Relaxed structures from a DFT study of the reaction SiH2(g) + Cl* → SiH2Cl* (insertion in a surface bond) at a surface Ge atom on Cl-covered Ge(111)

They can include metastable forms and reference structures, such as a clean host or a free molecule. Learned potentials proposed many of the starting structures, and made any amorphous part.

A slab (Cl9Ge72H11Si), relaxed in r2SCAN+rVV10 with the first 27 atoms held:
93
Lattice="12.0007 0 0 -6.0004 10.3929 0 0 0 30" pbc="T T F"
H 0 0 6
H 4 0 6
H 8.001 0 6
H -2 3.464 6
H 2 3.464 6
H 6 3.464 6
H -4 6.929 6
H 0 6.929 6
H 4 6.929 6
Ge 0 0 7.54
Ge 4 0 7.54
Ge 8.001 0 7.54
Ge -2 3.464 7.54
Ge 2 3.464 7.54
Ge 6 3.464 7.54
Ge -4 6.929 7.54
Ge 0 6.929 7.54
Ge 4 6.929 7.54
Ge 0 2.309 8.357
Ge 4 2.309 8.357
Ge 8.001 2.309 8.357
Ge -2 5.774 8.357
Ge 2 5.774 8.357
Ge 6 5.774 8.357
Ge -4 9.238 8.357
Ge 0 9.238 8.357
Ge 4 9.238 8.357
Ge 0.001 2.307 10.793
Ge 4.005 2.306 10.794
Ge 8.003 2.309 10.794
Ge -2 5.775 10.792
Ge 2.005 5.772 10.793
Ge 6.004 5.773 10.794
Ge -4.001 9.234 10.798
Ge 0.003 9.238 10.799
Ge 4.003 9.236 10.794
Ge 2.003 1.153 11.608
Ge 6.007 1.154 11.618
Ge 10.004 1.152 11.609
Ge 0.003 4.618 11.602
Ge 4.006 4.615 11.605
Ge 8.006 4.617 11.609
Ge -1.997 8.08 11.616
Ge 2.007 8.079 11.615
Ge 5.999 8.079 11.62
Ge -0.002 4.615 14.047
Ge 4.026 4.61 14.049
Ge 2.001 1.141 14.055
Ge 6.009 1.166 14.067
Ge 10.008 1.151 14.054
Ge 8 4.624 14.051
Ge -2.022 8.08 14.065
Ge 2.023 8.076 14.066
Ge 6.008 8.071 14.07
Ge 2.011 3.466 14.843
Ge 0.004 6.931 14.848
Ge -1.999 3.462 14.869
Ge 6.02 3.47 14.908
Ge 4.011 6.902 14.907
Ge 7.997 6.915 14.919
Ge -1.988 10.391 14.871
Ge 2.008 10.388 14.873
Ge 6.002 10.385 14.887
Ge 8.03 0.005 17.322
Ge 2.022 3.418 17.308
Ge 9.994 3.464 17.319
Ge -0.025 6.936 17.31
Ge -5.984 10.378 17.343
Ge -2.002 10.39 17.319
Ge 6.03 3.65 17.357
Ge 4.239 6.844 17.385
Ge 7.858 6.848 17.372
Ge 2.074 5.795 17.805
Ge 4.09 2.331 18.033
Ge -0.005 2.308 18.081
Ge 7.967 2.328 18.068
Ge -2.047 5.784 18.066
Ge -3.984 9.183 18.08
Ge 4.013 9.187 18.072
Ge 0.019 9.255 18.075
Ge 6.054 5.749 18.727
Cl 8.005 2.327 20.239
Cl 4.035 2.367 20.214
Cl -2.036 5.768 20.241
Cl 4.013 9.149 20.249
Cl -0.01 9.264 20.243
Cl 0.048 2.364 20.254
Cl -4 9.21 20.25
Cl 1.635 6.049 20.39
H 2.224 3.724 22.031
Si 2.491 5.163 22.102
Cl 4.467 5.567 22.166
H 1.787 5.876 23.179

A slab (Cl9Ge72H11Si), relaxed in r2SCAN+rVV10 with the first 27 atoms held:
93
Lattice="12.0007 0 0 -6.0004 10.3929 0 0 0 30" pbc="T T F"
H 0 0 6
H 4 0 6
H 8.001 0 6
H -2 3.464 6
H 2 3.464 6
H 6 3.464 6
H -4 6.929 6
H 0 6.929 6
H 4 6.929 6
Ge 0 0 7.54
Ge 4 0 7.54
Ge 8.001 0 7.54
Ge -2 3.464 7.54
Ge 2 3.464 7.54
Ge 6 3.464 7.54
Ge -4 6.929 7.54
Ge 0 6.929 7.54
Ge 4 6.929 7.54
Ge 0 2.309 8.357
Ge 4 2.309 8.357
Ge 8.001 2.309 8.357
Ge -2 5.774 8.357
Ge 2 5.774 8.357
Ge 6 5.774 8.357
Ge -4 9.238 8.357
Ge 0 9.238 8.357
Ge 4 9.238 8.357
Ge 0.005 2.308 10.792
Ge 4.002 2.312 10.797
Ge 8.002 2.309 10.793
Ge -1.996 5.771 10.794
Ge 2.002 5.77 10.793
Ge 6.002 5.772 10.794
Ge -3.997 9.235 10.799
Ge 0.001 9.235 10.794
Ge 4.002 9.234 10.793
Ge 2.005 1.152 11.613
Ge 6.006 1.152 11.61
Ge 10.006 1.152 11.601
Ge 0.004 4.614 11.61
Ge 4.005 4.622 11.619
Ge 8.004 4.617 11.609
Ge -1.994 8.077 11.617
Ge 2.003 8.08 11.606
Ge 6.002 8.078 11.615
Ge 10.008 1.156 14.046
Ge 2.02 1.174 14.062
Ge 5.998 1.159 14.057
Ge 0.016 4.615 14.053
Ge 3.998 4.619 14.069
Ge 8.005 4.614 14.054
Ge -1.978 8.067 14.066
Ge 1.994 8.064 14.051
Ge 5.998 8.068 14.066
Ge -5.985 10.389 14.843
Ge 2.01 10.381 14.845
Ge -1.989 3.463 14.868
Ge 2.007 3.472 14.918
Ge 6.007 3.466 14.886
Ge -3.989 6.923 14.872
Ge 0.013 6.909 14.911
Ge 3.991 6.933 14.91
Ge -1.994 10.38 14.872
Ge 0.037 0.012 17.305
Ge 4.017 0.002 17.321
Ge 7.961 0.003 17.31
Ge -1.987 3.464 17.317
Ge 5.987 3.458 17.341
Ge 8.015 6.897 17.321
Ge 2.005 3.624 17.369
Ge 0.171 6.801 17.359
Ge 3.83 6.768 17.389
Ge 3.999 9.165 17.804
Ge -0.007 9.145 18.036
Ge 0.045 2.338 18.063
Ge 3.956 2.321 18.081
Ge 8.011 2.314 18.082
Ge -1.942 5.785 18.068
Ge 5.975 5.79 18.071
Ge -3.973 9.209 18.074
Ge 1.98 5.733 18.728
Cl 0.038 2.34 20.238
Cl -1.957 5.755 20.239
Cl 5.955 5.805 20.248
Cl -3.951 9.231 20.243
Cl 0.051 9.187 20.217
Cl 8.045 2.244 20.254
Cl 4.003 2.321 20.251
Cl 4.444 9.421 20.387
H 2.142 10.077 22.032
Cl 2.587 7.206 22.132
Si 3.244 9.113 22.095
H 4.214 9.341 23.177

A slab (Cl9Ge72H11Si), relaxed in r2SCAN+rVV10 with the first 27 atoms held:
93
Lattice="12.0007 0 0 -6.0004 10.3929 0 0 0 30" pbc="T T F"
H 0 0 6
H 4 0 6
H 8.001 0 6
H -2 3.464 6
H 2 3.464 6
H 6 3.464 6
H -4 6.929 6
H 0 6.929 6
H 4 6.929 6
Ge 0 0 7.54
Ge 4 0 7.54
Ge 8.001 0 7.54
Ge -2 3.464 7.54
Ge 2 3.464 7.54
Ge 6 3.464 7.54
Ge -4 6.929 7.54
Ge 0 6.929 7.54
Ge 4 6.929 7.54
Ge 0 2.309 8.357
Ge 4 2.309 8.357
Ge 8.001 2.309 8.357
Ge -2 5.774 8.357
Ge 2 5.774 8.357
Ge 6 5.774 8.357
Ge -4 9.238 8.357
Ge 0 9.238 8.357
Ge 4 9.238 8.357
Ge 0.003 2.307 10.794
Ge 4.004 2.308 10.794
Ge 8.004 2.307 10.794
Ge -1.997 5.769 10.794
Ge 2.003 5.771 10.795
Ge 6.004 5.772 10.796
Ge -3.998 9.238 10.792
Ge 0.002 9.236 10.793
Ge 4.003 9.237 10.794
Ge 2.005 1.153 11.612
Ge 6.005 1.152 11.611
Ge 10.006 1.152 11.612
Ge 0.006 4.614 11.614
Ge 4.005 4.616 11.612
Ge 8.005 4.614 11.615
Ge -1.998 8.08 11.603
Ge 2.004 8.081 11.609
Ge 6.006 8.082 11.609
Ge -1.997 8.07 14.046
Ge 6.007 1.147 14.057
Ge 10.009 1.15 14.059
Ge 2.01 1.15 14.06
Ge 0.013 4.606 14.062
Ge 4.01 4.617 14.059
Ge 8.008 4.608 14.063
Ge 2.006 8.079 14.054
Ge 6.01 8.082 14.054
Ge -1.988 3.455 14.888
Ge 2.021 3.456 14.892
Ge 6.005 3.453 14.884
Ge -3.994 6.919 14.876
Ge 0.005 6.919 14.863
Ge 4.011 6.929 14.871
Ge -5.989 10.39 14.88
Ge -1.99 10.377 14.87
Ge 2.009 10.387 14.879
Ge 0.013 0.002 17.33
Ge -1.991 3.459 17.342
Ge 6.016 3.468 17.339
Ge -3.991 6.926 17.325
Ge -0.007 6.93 17.306
Ge 4.008 6.934 17.316
Ge -1.989 10.388 17.319
Ge 2.01 10.389 17.329
Ge 1.999 3.485 17.35
Ge 0.014 2.308 18.12
Ge 4.01 2.305 18.1
Ge 8.011 2.301 18.117
Ge -1.993 5.77 18.109
Ge 1.999 5.803 18.093
Ge 6.006 5.779 18.102
Ge -3.989 9.233 18.106
Ge 0.013 9.229 18.101
Ge 4.015 9.239 18.107
Cl 2.032 5.777 20.239
Cl 4.156 1.81 20.299
Cl 0.087 2.303 20.275
Cl 7.996 2.295 20.271
Cl 5.979 5.726 20.255
Cl -1.982 5.762 20.262
Cl 0.053 9.147 20.253
Cl -4.003 9.187 20.26
Cl 4.026 9.233 20.26
Si 3.832 3.321 22.145
H 5.239 2.906 22.529
H 3.141 2.101 22.725
